Relaxed structures: Fm-3m SrCl2(110) on Fd-3m ZnAl2S4(100)

3 cells of SrCl2(110) on 2 of ZnAl2S4(100), with [001] along [011]; the film is strained by +1.4% and −4.4% in the plane and +2.6% along its normal. The learned potential PET-MAD placed the film on the substrate, for up to three pairs of terminations. DFT then relaxed up to 6 Å on each side of the interface, with the rest of the substrate held and the rest of the film rigid, and the same atoms of each slab alone.

The interface (32 Al, 48 Cl, 64 S, 24 Sr and 16 Zn atoms), relaxed in r2SCAN+rVV10:
184
Lattice="7.0583 0 0 0 14.1165 0 0 0 56" pbc="T T F"
S 6.508 1.681 7.441
S 6.508 8.74 7.441
S 4.134 5.443 7.881
S 4.134 12.501 7.881
Al 5.408 0.062 8.318
Al 5.408 7.12 8.318
Zn 6.99 2.797 9.296
Zn 6.99 9.855 9.296
S 1.976 0.064 10.135
Al 3.59 5.366 10.14
S 1.976 7.123 10.135
Al 3.59 12.425 10.14
S 1.865 3.522 10.384
S 1.865 10.581 10.384
S 5.11 3.474 10.53
S 5.11 10.532 10.53
S 5.212 0.098 10.569
S 5.212 7.156 10.569
Al 3.441 1.74 10.731
Al 3.441 8.799 10.731
Zn 0.277 0.055 11.672
Zn 0.277 7.113 11.672
S 3.499 5.2 12.746
S 3.499 12.259 12.746
Al 1.733 3.616 12.904
Al 5.269 3.596 12.908
Al 1.733 10.674 12.904
Al 5.269 10.655 12.908
S 0.013 1.943 13.009
S 3.484 1.966 12.987
S 7.054 5.216 12.992
S 0.013 9.001 13.009
S 3.484 9.024 12.987
S 7.054 12.274 12.992
Zn 3.529 0 14.164
Zn 3.529 7.058 14.164
S 1.635 3.529 15.32
S 5.423 3.529 15.32
S 1.635 10.587 15.32
S 5.423 10.587 15.32
Al 0 1.765 15.412
Al 0 5.294 15.412
Al 0 8.823 15.412
Al 0 12.352 15.412
S 1.635 0 15.503
S 5.423 0 15.503
S 1.635 7.058 15.503
S 5.423 7.058 15.503
Zn 3.529 3.529 16.659
Zn 3.529 10.587 16.659
S 0 1.635 17.815
S 0 5.423 17.815
S 0 8.693 17.815
S 0 12.482 17.815
Al 1.765 0 17.907
Al 5.294 0 17.907
Al 1.765 7.058 17.907
Al 5.294 7.058 17.907
S 3.529 1.635 17.999
S 3.529 5.423 17.999
S 3.529 8.693 17.999
S 3.529 12.482 17.999
Zn 0 3.529 19.155
Zn 0 10.587 19.155
S 1.894 0 20.311
S 5.164 0 20.311
S 1.894 7.058 20.311
S 5.164 7.058 20.311
Al 3.529 1.765 20.403
Al 3.529 5.294 20.403
Al 3.529 8.823 20.403
Al 3.529 12.352 20.403
S 1.894 3.529 20.494
S 5.164 3.529 20.494
S 1.894 10.587 20.494
S 5.164 10.587 20.494
Zn 0 0 21.65
Zn 0 7.058 21.65
S 3.523 1.925 22.82
S 3.53 5.187 22.836
S 3.539 9.002 22.802
S 7.019 9.018 22.834
S 3.513 12.265 22.829
S 7.025 1.934 22.893
Al 1.739 3.569 22.922
Al 5.256 3.569 22.923
Al 1.739 10.65 22.926
Al 5.263 10.669 22.91
S 7.01 5.162 23.076
S 7.028 12.258 23.067
Zn 3.816 7.117 24.115
Zn 3.717 0.039 24.169
S 1.654 7.116 25.131
Al 6.952 8.802 25.088
Al 6.984 1.703 25.164
S 1.57 3.453 25.339
S 1.539 10.531 25.341
S 1.671 0.01 25.382
S 5.368 10.56 25.389
S 5.362 3.468 25.529
Al 0.009 5.347 25.625
S 5.459 0.074 25.655
S 5.507 7.105 25.653
Al 6.985 12.364 25.658
Zn 3.39 2.721 26.665
Zn 3.412 10.177 26.718
Al 2.039 7.065 27.311
Al 2.08 13.744 27.603
S 0.62 5.55 27.909
Cl 3.703 12.264 27.985
S 0.259 12.539 27.963
S 3.276 8.513 28.224
S 2.663 1.591 28.49
Cl 5.631 9.289 30.628
Cl 5.747 4.611 30.695
Sr 0.635 2.545 30.767
Cl 2.36 4.799 30.808
Sr 0.299 11.544 30.806
Cl 6.122 0.072 30.897
Sr 0.425 6.966 30.918
Cl 2.027 9.363 31.136
Cl 2.361 12.096 33.01
Cl 2.463 2.119 33.059
Sr 4.145 4.65 33.192
Sr 4.066 9.361 33.187
Cl 5.886 7.026 33.344
Sr 4.435 0.003 33.362
Cl 6.101 2.42 33.353
Cl 2.32 6.958 33.356
Cl 5.948 11.63 33.355
Sr 0.747 2.323 35.804
Cl 2.551 4.675 35.804
Cl 6 4.675 35.804
Sr 0.747 7.028 35.804
Cl 2.551 9.381 35.804
Cl 6 9.38 35.804
Sr 0.747 11.734 35.804
Cl 2.551 14.086 35.804
Cl 6 14.086 35.804
Cl 2.471 2.322 38.329
Cl 6.08 2.323 38.329
Sr 4.276 4.675 38.329
Cl 2.471 7.028 38.329
Cl 6.08 7.028 38.329
Sr 4.276 9.381 38.329
Cl 2.471 11.733 38.329
Cl 6.08 11.734 38.329
Sr 4.276 14.086 38.329
Sr 0.747 2.323 40.853
Cl 2.551 4.675 40.853
Cl 6 4.675 40.854
Sr 0.747 7.028 40.853
Cl 2.551 9.381 40.853
Cl 6 9.38 40.854
Sr 0.747 11.734 40.853
Cl 2.551 14.086 40.853
Cl 6 14.086 40.854
Cl 2.471 2.322 43.379
Cl 6.08 2.323 43.378
Sr 4.276 4.675 43.378
Cl 2.471 7.028 43.379
Cl 6.08 7.028 43.378
Sr 4.276 9.381 43.378
Cl 2.471 11.733 43.379
Cl 6.08 11.734 43.378
Sr 4.276 14.086 43.378
Cl 2.527 4.677 45.864
Cl 6.026 4.677 45.861
Cl 2.527 9.383 45.864
Cl 6.026 9.383 45.861
Cl 2.527 14.088 45.864
Cl 6.026 14.088 45.861
Sr 0.748 2.326 46.043
Sr 0.748 7.031 46.043
Sr 0.748 11.737 46.043
Sr 4.278 4.679 48.163
Sr 4.278 9.385 48.163
Sr 4.278 14.09 48.163
Cl 2.541 2.324 48.519
Cl 6.021 2.325 48.512
Cl 2.541 7.03 48.519
Cl 6.021 7.03 48.512
Cl 2.541 11.735 48.519
Cl 6.021 11.736 48.512

The strained slab of Fm-3m SrCl2(110) alone (48 Cl and 24 Sr atoms), relaxed in r2SCAN+rVV10:
72
Lattice="7.0583 0 0 0 14.1165 0 0 0 32" pbc="T T F"
Cl 2.253 4.433 7.078
Cl 5.83 4.432 7.073
Cl 2.253 9.138 7.078
Cl 5.83 9.138 7.073
Cl 2.253 13.844 7.078
Cl 5.83 13.843 7.073
Sr 0.513 2.082 7.428
Sr 0.513 6.787 7.428
Sr 0.513 11.493 7.428
Sr 4.042 4.432 9.548
Sr 4.042 9.138 9.548
Sr 4.042 13.843 9.548
Cl 2.262 2.078 9.729
Cl 5.821 2.078 9.728
Cl 2.262 6.784 9.729
Cl 5.821 6.783 9.728
Cl 2.262 11.489 9.729
Cl 5.821 11.489 9.728
Sr 0.51 2.078 12.212
Cl 2.314 4.431 12.212
Cl 5.764 4.43 12.213
Sr 0.51 6.783 12.212
Cl 2.314 9.136 12.212
Cl 5.764 9.136 12.213
Sr 0.51 11.489 12.212
Cl 2.314 13.842 12.212
Cl 5.764 13.841 12.213
Cl 2.234 2.078 14.738
Cl 5.843 2.078 14.737
Sr 4.04 4.431 14.737
Cl 2.234 6.783 14.738
Cl 5.843 6.783 14.737
Sr 4.04 9.136 14.737
Cl 2.234 11.489 14.738
Cl 5.843 11.489 14.737
Sr 4.04 13.842 14.737
Sr 0.51 2.078 17.262
Cl 2.314 4.431 17.262
Cl 5.764 4.43 17.262
Sr 0.51 6.783 17.262
Cl 2.314 9.136 17.262
Cl 5.764 9.136 17.262
Sr 0.51 11.489 17.262
Cl 2.314 13.842 17.262
Cl 5.764 13.841 17.262
Cl 2.234 2.078 19.787
Cl 5.843 2.078 19.787
Sr 4.04 4.431 19.787
Cl 2.234 6.783 19.787
Cl 5.843 6.783 19.787
Sr 4.04 9.136 19.787
Cl 2.234 11.489 19.787
Cl 5.843 11.489 19.787
Sr 4.04 13.842 19.787
Cl 2.29 4.432 22.272
Cl 5.79 4.433 22.27
Cl 2.29 9.138 22.272
Cl 5.79 9.138 22.27
Cl 2.29 13.843 22.272
Cl 5.79 13.844 22.27
Sr 0.512 2.081 22.452
Sr 0.512 6.787 22.452
Sr 0.512 11.492 22.452
Sr 4.042 4.434 24.572
Sr 4.042 9.14 24.572
Sr 4.042 13.845 24.572
Cl 2.305 2.079 24.927
Cl 5.784 2.08 24.92
Cl 2.305 6.785 24.927
Cl 5.784 6.785 24.92
Cl 2.305 11.49 24.927
Cl 5.784 11.491 24.92
